Relaxed structures: monolayer PdS2 on Cu(111)

The learned potential PET-MAD placed the sheet on the contact. DFT then relaxed the sheet and the contact's outer planes.

The sheet on a slab of the contact (Cu135Pd10S20), relaxed in r2SCAN+rVV10:
165
Lattice="5.407 5.5261 0 -16.221 11.0522 0 0 0 25.7458" pbc="T T F"
Cu 0.401 1.433 7.018
Cu -2.003 2.047 7.018
Cu 2.203 3.275 7.018
Cu -0.2 3.889 7.018
Cu -2.603 4.503 7.018
Cu -5.006 5.117 7.018
Cu 4.005 5.117 7.018
Cu -7.41 5.731 7.018
Cu 1.602 5.731 7.018
Cu -0.801 6.345 7.018
Cu -3.204 6.959 7.018
Cu -5.607 7.573 7.018
Cu -8.01 8.187 7.018
Cu 1.001 8.187 7.018
Cu -10.414 8.801 7.018
Cu -1.402 8.801 7.018
Cu -12.817 9.415 7.018
Cu -3.805 9.415 7.018
Cu -6.208 10.029 7.018
Cu -8.611 10.643 7.018
Cu -11.014 11.257 7.018
Cu -13.417 11.871 7.018
Cu -4.406 11.871 7.018
Cu -6.809 12.485 7.018
Cu -9.212 13.099 7.018
Cu -11.615 13.713 7.018
Cu -9.813 15.555 7.018
Cu 0 0 9.049
Cu 1.802 1.842 9.049
Cu -0.601 2.456 9.049
Cu -3.004 3.07 9.049
Cu -5.407 3.684 9.049
Cu 3.605 3.684 9.049
Cu 1.202 4.298 9.049
Cu -1.202 4.912 9.049
Cu -3.605 5.526 9.049
Cu -6.008 6.14 9.049
Cu 3.004 6.14 9.049
Cu -8.411 6.754 9.049
Cu 0.601 6.754 9.049
Cu -10.814 7.368 9.049
Cu -1.802 7.368 9.049
Cu -4.205 7.982 9.049
Cu -6.609 8.596 9.049
Cu -9.012 9.21 9.049
Cu -11.415 9.824 9.049
Cu -2.403 9.824 9.049
Cu -13.818 10.438 9.049
Cu -4.806 10.438 9.049
Cu -7.209 11.052 9.049
Cu -9.612 11.666 9.049
Cu -12.016 12.28 9.049
Cu -7.81 13.508 9.049
Cu -10.213 14.122 9.049
Cu -1.001 1.023 11.093
Cu 0.801 2.865 11.093
Cu -1.602 3.479 11.093
Cu -4.005 4.093 11.093
Cu -6.408 4.707 11.093
Cu 2.603 4.707 11.093
Cu 0.2 5.321 11.093
Cu -2.203 5.935 11.093
Cu -4.606 6.549 11.093
Cu -7.009 7.163 11.093
Cu 2.003 7.163 11.093
Cu -9.412 7.777 11.093
Cu -0.4 7.777 11.093
Cu -11.815 8.392 11.093
Cu -2.804 8.392 11.093
Cu -5.207 9.005 11.093
Cu -7.61 9.62 11.093
Cu -10.013 10.233 11.093
Cu -12.416 10.848 11.093
Cu -3.404 10.848 11.093
Cu -14.819 11.461 11.093
Cu -5.808 11.461 11.093
Cu -8.211 12.075 11.093
Cu -10.614 12.69 11.093
Cu -13.017 13.303 11.093
Cu -8.811 14.531 11.093
Cu -11.214 15.145 11.093
Cu 0.401 1.433 13.141
Cu -2.003 2.047 13.141
Cu 2.203 3.275 13.141
Cu -0.2 3.889 13.141
Cu -2.603 4.503 13.141
Cu -5.006 5.117 13.141
Cu 4.005 5.117 13.141
Cu -7.41 5.731 13.141
Cu 1.602 5.731 13.141
Cu -0.801 6.345 13.141
Cu -3.204 6.959 13.141
Cu -5.607 7.573 13.141
Cu -8.01 8.187 13.141
Cu 1.001 8.187 13.141
Cu -10.414 8.801 13.141
Cu -1.402 8.801 13.141
Cu -12.817 9.415 13.141
Cu -3.805 9.415 13.141
Cu -6.208 10.029 13.141
Cu -8.611 10.643 13.141
Cu -11.014 11.257 13.141
Cu -13.417 11.871 13.141
Cu -4.406 11.871 13.141
Cu -6.809 12.485 13.141
Cu -9.212 13.099 13.141
Cu -11.615 13.713 13.141
Cu -9.813 15.555 13.141
Cu 3.578 3.782 15.142
Cu -5.985 6.248 15.086
Cu -6.598 8.655 15.127
Cu -7.269 11.066 15.146
Cu -12.007 12.351 15.123
Cu 0.015 0.022 15.159
Cu 1.759 1.839 15.221
Cu -0.582 2.47 15.158
Cu -3.04 3.121 15.174
Cu -5.406 3.717 15.207
Cu 1.168 4.361 15.199
Cu -1.228 4.925 15.153
Cu -3.6 5.572 15.178
Cu 2.94 6.203 15.183
Cu -8.456 6.84 15.19
Cu 0.543 6.824 15.173
Cu -10.841 7.441 15.153
Cu -1.851 7.433 15.209
Cu -4.221 8.059 15.168
Cu -9.035 9.275 15.156
Cu -11.421 9.888 15.21
Cu -2.45 9.938 15.189
Cu -13.825 10.453 15.165
Cu -4.846 10.52 15.232
Cu -9.623 11.714 15.177
Cu -7.838 13.523 15.196
Cu -10.216 14.151 15.163
S -6.251 5 16.916
S -12.988 13.4 16.917
S -2.151 2.244 17.145
S -7.772 7.77 17.211
S -0.556 5.103 17.307
S 4.877 5.082 17.307
S -5.975 10.611 17.303
S -11.557 10.549 17.41
S -7.594 13.404 17.445
S -2.136 7.803 17.479
Pd -5.53 7.201 17.602
Pd 2.668 4.505 17.69
Pd -8.247 9.994 17.734
Pd -10.858 12.747 17.71
Pd -2.772 4.409 17.754
Pd 0.036 1.694 17.861
Pd -2.879 9.945 17.937
Pd -5.453 12.749 18.032
Pd 0.063 7.207 18.055
Pd -13.678 9.98 18.149
S 0.616 3.805 18.537
S -3.467 6.472 18.467
S 2.193 6.568 18.622
S -5.006 9.243 18.632
S -8.784 12.089 18.56
S -8.723 6.569 18.749
S -10.308 9.388 18.683
S -10.408 14.822 18.667
S -4.574 3.648 18.994
S -14.39 11.958 19.114

The sheet on a slab of the contact (Cu162Pd10S20), relaxed in r2SCAN+rVV10:
192
Lattice="5.407 5.5261 0 -16.221 11.0522 0 0 0 27.8139" pbc="T T F"
Cu -1.001 1.023 7.028
Cu 0.801 2.865 7.028
Cu -1.602 3.479 7.028
Cu -4.005 4.093 7.028
Cu -6.408 4.707 7.028
Cu 2.603 4.707 7.028
Cu 0.2 5.321 7.028
Cu -2.203 5.935 7.028
Cu -4.606 6.549 7.028
Cu -7.009 7.163 7.028
Cu 2.003 7.163 7.028
Cu -9.412 7.777 7.028
Cu -0.4 7.777 7.028
Cu -11.815 8.392 7.028
Cu -2.804 8.392 7.028
Cu -5.207 9.005 7.028
Cu -7.61 9.62 7.028
Cu -10.013 10.233 7.028
Cu -12.416 10.848 7.028
Cu -3.404 10.848 7.028
Cu -14.819 11.461 7.028
Cu -5.808 11.461 7.028
Cu -8.211 12.075 7.028
Cu -10.614 12.69 7.028
Cu -13.017 13.303 7.028
Cu -8.811 14.531 7.028
Cu -11.214 15.145 7.028
Cu 0.401 1.433 9.059
Cu -2.003 2.047 9.059
Cu 2.203 3.275 9.059
Cu -0.2 3.889 9.059
Cu -2.603 4.503 9.059
Cu -5.006 5.117 9.059
Cu 4.005 5.117 9.059
Cu -7.41 5.731 9.059
Cu 1.602 5.731 9.059
Cu -0.801 6.345 9.059
Cu -3.204 6.959 9.059
Cu -5.607 7.573 9.059
Cu -8.01 8.187 9.059
Cu 1.001 8.187 9.059
Cu -10.414 8.801 9.059
Cu -1.402 8.801 9.059
Cu -12.817 9.415 9.059
Cu -3.805 9.415 9.059
Cu -6.208 10.029 9.059
Cu -8.611 10.643 9.059
Cu -11.014 11.257 9.059
Cu -13.417 11.871 9.059
Cu -4.406 11.871 9.059
Cu -6.809 12.485 9.059
Cu -9.212 13.099 9.059
Cu -11.615 13.713 9.059
Cu -9.813 15.555 9.059
Cu 0 0 11.102
Cu 1.802 1.842 11.102
Cu -0.601 2.456 11.102
Cu -3.004 3.07 11.102
Cu -5.407 3.684 11.102
Cu 3.605 3.684 11.102
Cu 1.202 4.298 11.102
Cu -1.202 4.912 11.102
Cu -3.605 5.526 11.102
Cu -6.008 6.14 11.102
Cu 3.004 6.14 11.102
Cu -8.411 6.754 11.102
Cu 0.601 6.754 11.102
Cu -10.814 7.368 11.102
Cu -1.802 7.368 11.102
Cu -4.205 7.982 11.102
Cu -6.609 8.596 11.102
Cu -9.012 9.21 11.102
Cu -11.415 9.824 11.102
Cu -2.403 9.824 11.102
Cu -13.818 10.438 11.102
Cu -4.806 10.438 11.102
Cu -7.209 11.052 11.102
Cu -9.612 11.666 11.102
Cu -12.016 12.28 11.102
Cu -7.81 13.508 11.102
Cu -10.213 14.122 11.102
Cu -1.001 1.023 13.152
Cu 0.801 2.865 13.152
Cu -1.602 3.479 13.152
Cu -4.005 4.093 13.152
Cu -6.408 4.707 13.152
Cu 2.603 4.707 13.152
Cu 0.2 5.321 13.152
Cu -2.203 5.935 13.152
Cu -4.606 6.549 13.152
Cu -7.009 7.163 13.152
Cu 2.003 7.163 13.152
Cu -9.412 7.777 13.152
Cu -0.4 7.777 13.152
Cu -11.815 8.392 13.152
Cu -2.804 8.392 13.152
Cu -5.207 9.005 13.152
Cu -7.61 9.62 13.152
Cu -10.013 10.233 13.152
Cu -12.416 10.848 13.152
Cu -3.404 10.848 13.152
Cu -14.819 11.461 13.152
Cu -5.808 11.461 13.152
Cu -8.211 12.075 13.152
Cu -10.614 12.69 13.152
Cu -13.017 13.303 13.152
Cu -8.811 14.531 13.152
Cu -11.214 15.145 13.152
Cu 0.401 1.433 15.2
Cu -2.003 2.047 15.2
Cu 2.203 3.275 15.2
Cu -0.2 3.889 15.2
Cu -2.603 4.503 15.2
Cu -5.006 5.117 15.2
Cu 4.005 5.117 15.2
Cu -7.41 5.731 15.2
Cu 1.602 5.731 15.2
Cu -0.801 6.345 15.2
Cu -3.204 6.959 15.2
Cu -5.607 7.573 15.2
Cu -8.01 8.187 15.2
Cu 1.001 8.187 15.2
Cu -10.414 8.801 15.2
Cu -1.402 8.801 15.2
Cu -12.817 9.415 15.2
Cu -3.805 9.415 15.2
Cu -6.208 10.029 15.2
Cu -8.611 10.643 15.2
Cu -11.014 11.257 15.2
Cu -13.417 11.871 15.2
Cu -4.406 11.871 15.2
Cu -6.809 12.485 15.2
Cu -9.212 13.099 15.2
Cu -11.615 13.713 15.2
Cu -9.813 15.555 15.2
Cu -7.786 13.594 17.145
Cu -0.005 0.044 17.227
Cu 1.749 1.871 17.207
Cu -0.606 2.497 17.235
Cu -2.993 3.137 17.184
Cu 3.571 3.762 17.229
Cu -1.207 4.935 17.222
Cu -3.629 5.624 17.195
Cu -8.431 6.763 17.209
Cu 0.6 6.768 17.228
Cu -10.806 7.408 17.237
Cu -1.781 7.389 17.215
Cu -4.268 8.046 17.243
Cu -6.663 8.671 17.232
Cu -2.38 9.836 17.218
Cu -11.421 9.887 17.231
Cu -13.789 10.49 17.171
Cu -4.844 10.489 17.228
Cu -10.287 14.159 17.233
Cu 1.169 4.318 17.254
Cu -6.038 6.204 17.258
Cu 3.011 6.21 17.271
Cu -0.036 9.207 17.287
Cu -9.055 9.27 17.259
Cu -7.216 11.095 17.298
Cu -9.66 11.77 17.268
Cu -12.059 12.35 17.275
S -3.942 4.205 18.976
S -8.146 12.423 19.004
S -9.492 15.353 19
S -3.947 9.622 19.199
S -13.142 12.518 19.35
S -2.322 6.946 19.363
S -7.775 6.951 19.361
S 1.468 4.252 19.495
S 2.931 6.883 19.484
S -9.368 9.66 19.511
Pd -12.751 9.104 19.604
Pd -4.531 6.36 19.747
Pd 0.815 0.897 19.75
Pd -1.804 3.562 19.778
Pd -4.59 11.79 19.783
Pd -1.758 9.082 19.92
Pd -7.163 9.062 20.073
Pd -10.139 11.777 20.075
Pd -12.611 14.609 20.108
Pd 0.785 6.345 20.192
S -10.709 8.329 20.482
S 0.279 2.956 20.648
S -6.588 5.667 20.587
S -1.35 5.642 20.698
S 4.217 5.709 20.729
S -5.029 8.428 20.659
S -12.253 11.109 20.701
S -6.415 11.043 20.981
S -10.73 13.743 21.136
S 0.054 8.317 21.162
